Relaxed structures: P21/c XeF3(10-1) on Fm-3m BaF2(111)

1 cell of XeF3(10-1) on 4 of BaF2(111), with [010] along [1-21]; the film is strained by +4.5% and +1.2% in the plane and −1.9% along its normal. The learned potential PET-MAD placed the film on the substrate, for up to three pairs of terminations. DFT then relaxed up to 6 Å on each side of the interface, with the rest of the substrate held and the rest of the film rigid, and the same atoms of each slab alone.

The interface (24 Ba, 102 F and 18 Xe atoms), relaxed in r2SCAN+rVV10:
144
Lattice="0 7.5386 0 -8.7048 0 0 0 0 56" pbc="T T F"
F -6.528 3.768 7.333
F -2.176 3.768 7.333
F -4.352 7.537 7.333
F 0 7.537 7.333
Ba -6.532 1.251 8.158
Ba -2.179 1.251 8.158
Ba -4.355 5.02 8.158
Ba -0.003 5.02 8.158
F -4.353 2.509 9.065
F -0.001 2.509 9.065
F -6.529 6.278 9.065
F -2.177 6.278 9.065
F -6.528 1.258 10.802
F -2.175 1.258 10.802
F -4.352 5.028 10.802
F 0.001 5.028 10.802
Ba -4.357 2.512 11.711
Ba -0.004 2.512 11.711
Ba -6.533 6.282 11.711
Ba -2.181 6.282 11.711
F -4.352 0 12.613
F 0 0 12.613
F -6.529 3.769 12.613
F -2.176 3.769 12.613
F -4.352 2.513 14.39
F 0 2.513 14.39
F -6.529 6.282 14.39
F -2.176 6.282 14.39
Ba -4.352 0 15.278
Ba 0 0 15.278
Ba -6.529 3.769 15.278
Ba -2.176 3.769 15.278
F -6.529 1.256 16.166
F -2.176 1.256 16.166
F -4.352 5.026 16.166
F 0 5.026 16.166
F -4.352 0 17.943
F 0 0 17.943
F -6.529 3.769 17.943
F -2.176 3.769 17.943
Ba -6.529 1.256 18.832
Ba -2.176 1.256 18.832
Ba -4.352 5.026 18.832
Ba 0 5.026 18.832
F -4.352 2.513 19.72
F 0 2.513 19.72
F -6.529 6.282 19.72
F -2.176 6.282 19.72
F -6.529 1.256 21.497
F -2.176 1.256 21.497
F -4.352 5.026 21.497
F 0 5.026 21.497
Ba -4.344 2.524 22.385
Ba -0.002 2.513 22.404
Ba -6.538 6.281 22.39
Ba -2.17 6.277 22.382
F -4.352 0.004 23.253
F -0.005 0.006 23.308
F -6.524 3.761 23.315
F -2.169 3.775 23.336
F -4.314 2.528 25.035
F -6.537 6.277 25.031
F -2.17 6.282 25.021
F -0.01 2.516 25.059
Ba -4.354 0.005 25.866
Ba -6.499 3.746 25.949
Ba -0.027 0.009 25.964
Ba -2.164 3.801 25.998
F -6.521 1.223 26.766
F -2.186 1.285 26.848
F -8.604 5.001 26.794
F -4.377 5.058 26.797
F -1.925 6.188 28.003
F -4.215 0.311 28.634
F -8.579 0.339 28.923
Xe -7.005 6.701 29.395
Xe -2.733 6.989 29.604
F -5.436 5.536 29.844
F -3.256 3.804 30.232
F -5.717 2.444 30.259
F -1.347 6.202 30.758
F -3.629 0.171 31.191
F -1.586 1.804 31.556
Xe -4.51 3.176 31.615
Xe -0.145 3.198 31.676
F -7.397 4.584 31.792
F -7.744 0.142 32.535
F -5.369 6.222 32.65
F -5.745 2.526 33.002
F -3.312 3.913 32.994
F -3.734 0.746 33.963
F -0.787 5.536 33.998
Xe -6.628 6.929 33.97
Xe -2.264 6.913 33.979
F -1.205 2.434 34.732
F -7.441 3.902 34.875
F -7.918 0.091 35.288
F -5.472 6.165 35.362
F -5.898 1.763 36.087
Xe -4.414 3.151 36.132
Xe -0.063 3.184 36.157
F -2.947 4.557 36.224
F -3.34 0.197 36.95
F -0.915 6.262 37.017
F -1.37 2.462 37.45
F -7.623 3.901 37.592
F -8.022 0.787 38.285
F -5.091 5.531 38.395
Xe -6.559 6.927 38.363
Xe -2.193 6.95 38.357
F -5.481 2.434 39.126
F -3.013 3.902 39.269
F -3.49 0.091 39.682
F -1.044 6.165 39.756
F -1.47 1.763 40.481
Xe -8.69 3.151 40.526
Xe -4.339 3.184 40.551
F -7.223 4.557 40.619
F -7.616 0.197 41.344
F -5.191 6.262 41.411
F -5.647 2.462 41.844
F -3.195 3.901 41.986
F -3.593 0.787 42.68
F -0.663 5.531 42.789
Xe -6.469 6.95 42.751
Xe -2.13 6.927 42.757
F -0.976 2.373 43.71
F -7.308 3.904 43.78
F -7.733 0.103 44.106
F -5.314 6.172 44.157
F -5.689 1.758 44.894
Xe -4.2 3.125 45.046
Xe -8.552 3.153 45.132
F -2.709 4.484 45.2
F -3 0.151 45.825
F -0.626 6.134 45.842
F -1.109 2.408 46.475
F -7.396 3.918 46.536
F -7.74 0.743 47.078
F -4.663 5.669 47.241
Xe -1.831 6.903 47.219
Xe -6.192 6.984 47.158
F -3.002 0.176 48.585
F -0.653 6.149 48.609

The strained slab of P21/c XeF3(10-1) alone (54 F and 18 Xe atoms), relaxed in r2SCAN+rVV10:
72
Lattice="0 7.5386 0 -8.7048 0 0 0 0 33.6" pbc="T T F"
F -3.632 0.111 6.566
F -1.287 6.171 6.595
F -8.331 0.636 7.977
F -5.302 5.537 8.046
Xe -6.818 6.854 8.011
Xe -2.473 6.917 7.956
F -5.663 2.396 8.721
F -3.208 3.781 8.731
F -3.703 0.112 9.31
F -1.309 6.169 9.36
F -1.601 1.788 10.068
Xe -4.479 3.147 10.09
Xe -0.127 3.155 10.145
F -7.362 4.531 10.221
F -7.702 0.134 11.037
F -5.322 6.221 11.09
F -5.731 2.501 11.461
F -3.309 3.895 11.483
F -3.697 0.751 12.357
Xe -6.558 6.922 12.448
Xe -2.22 6.919 12.406
F -0.743 5.549 12.454
F -1.122 2.432 13.209
F -7.358 3.9 13.351
F -7.835 0.089 13.764
F -5.389 6.164 13.838
F -5.815 1.762 14.563
Xe -4.331 3.149 14.608
Xe -8.684 3.183 14.633
F -2.864 4.555 14.701
F -3.257 0.196 15.427
F -0.832 6.26 15.493
F -1.287 2.461 15.927
F -7.54 3.899 16.068
F -7.939 0.785 16.762
Xe -6.476 6.926 16.839
Xe -2.11 6.948 16.833
F -5.008 5.53 16.871
F -5.398 2.432 17.603
F -2.93 3.9 17.745
F -3.407 0.089 18.159
F -0.961 6.164 18.233
F -1.387 1.762 18.957
Xe -8.607 3.149 19.003
Xe -4.256 3.183 19.027
F -7.14 4.555 19.095
F -7.533 0.196 19.821
F -5.108 6.26 19.888
F -5.564 2.461 20.321
F -3.112 3.899 20.462
F -3.51 0.785 21.156
Xe -6.386 6.948 21.227
Xe -2.047 6.926 21.234
F -0.58 5.53 21.265
F -0.893 2.371 22.186
F -7.225 3.903 22.256
F -7.65 0.102 22.583
F -5.231 6.17 22.633
F -5.606 1.756 23.37
Xe -4.117 3.123 23.522
Xe -8.469 3.151 23.608
F -2.626 4.483 23.677
F -2.917 0.149 24.301
F -0.543 6.132 24.318
F -1.026 2.406 24.951
F -7.313 3.917 25.012
F -7.657 0.741 25.554
Xe -6.109 6.982 25.634
F -4.58 5.667 25.717
Xe -1.749 6.902 25.695
F -2.919 0.174 27.061
F -0.57 6.148 27.085
